Relaxed crystal structures

Na2OsO4 (P-62m), relaxed in r2SCANh:
{"group": "P-62m", "cell": {"a": 9.477, "c": 3.145}, "sites": [["Na", "1a", 0, 0, 0], ["Na", "2d", "1/3", "2/3", 0.5], ["Na", "3g", 0.3044, 0, 0.5], ["Os", "3f", 0.6696, 0, 0], ["O", "3g", 0.5419, 0, 0.5], ["O", "3g", 0.8058, 0, 0.5], ["O", "6j", 0.2163, 0.432, 0]]}

Pb2PtO4 (Pbam), relaxed in r2SCANh:
{"group": "Pbam", "cell": {"a": 8.235, "b": 8.952, "c": 6.261}, "sites": [["Pb", "4g", 0.1229, 0.3308, 0], ["Pb", "4h", 0.1476, 0.65, 0.5], ["Pt", "4e", 0, 0, 0.2505], ["O", "4g", 0.1029, 0.8925, 0], ["O", "4h", 0.1201, 0.9076, 0.5], ["O", "8i", 0.1668, 0.1638, 0.2498]]}

Ba2SiO4 (Pnma), relaxed in r2SCANh:
{"group": "Pnma", "cell": {"a": 7.507, "b": 5.793, "c": 10.239}, "sites": [["Ba", "4c", 0.0087, 0.25, 0.1943], ["Ba", "4c", 0.339, 0.25, 0.9155], ["Si", "4c", 0.2719, 0.25, 0.5794], ["O", "4c", 0.1942, 0.25, 0.4292], ["O", "4c", 0.4883, 0.25, 0.5839], ["O", "8d", 0.1929, 0.0192, 0.6497]]}

BaLu2O4 (Pnma), relaxed in r2SCANh:
{"group": "Pnma", "cell": {"a": 10.288, "b": 3.376, "c": 11.923}, "sites": [["Ba", "4c", 0.2463, 0.25, 0.1499], ["Lu", "4c", 0.0722, 0.25, 0.3895], ["Lu", "4c", 0.0783, 0.25, 0.8922], ["O", "4c", 0.0701, 0.25, 0.5737], ["O", "4c", 0.2908, 0.25, 0.8458], ["O", "4c", 0.3865, 0.25, 0.5179], ["O", "4c", 0.4805, 0.25, 0.2826]]}

BaSm2O4 (Pnma), relaxed in r2SCANh:
{"group": "Pnma", "cell": {"a": 10.539, "b": 3.547, "c": 12.351}, "sites": [["Ba", "4c", 0.2483, 0.25, 0.1478], ["Sm", "4c", 0.0778, 0.25, 0.3887], ["Sm", "4c", 0.0766, 0.25, 0.8888], ["O", "4c", 0.0709, 0.25, 0.5758], ["O", "4c", 0.2889, 0.25, 0.8332], ["O", "4c", 0.3797, 0.25, 0.5183], ["O", "4c", 0.484, 0.25, 0.2827]]}

CdRh2O4 (Fd-3m), relaxed in r2SCANh:
{"group": "Fd-3m", "origin": 2, "cell": {"a": 8.761}, "sites": [["Cd", "8a", 0.125, 0.125, 0.125], ["Rh", "16d", 0.5, 0.5, 0.5], ["O", "32e", 0.2678, 0.2678, 0.2678]]}
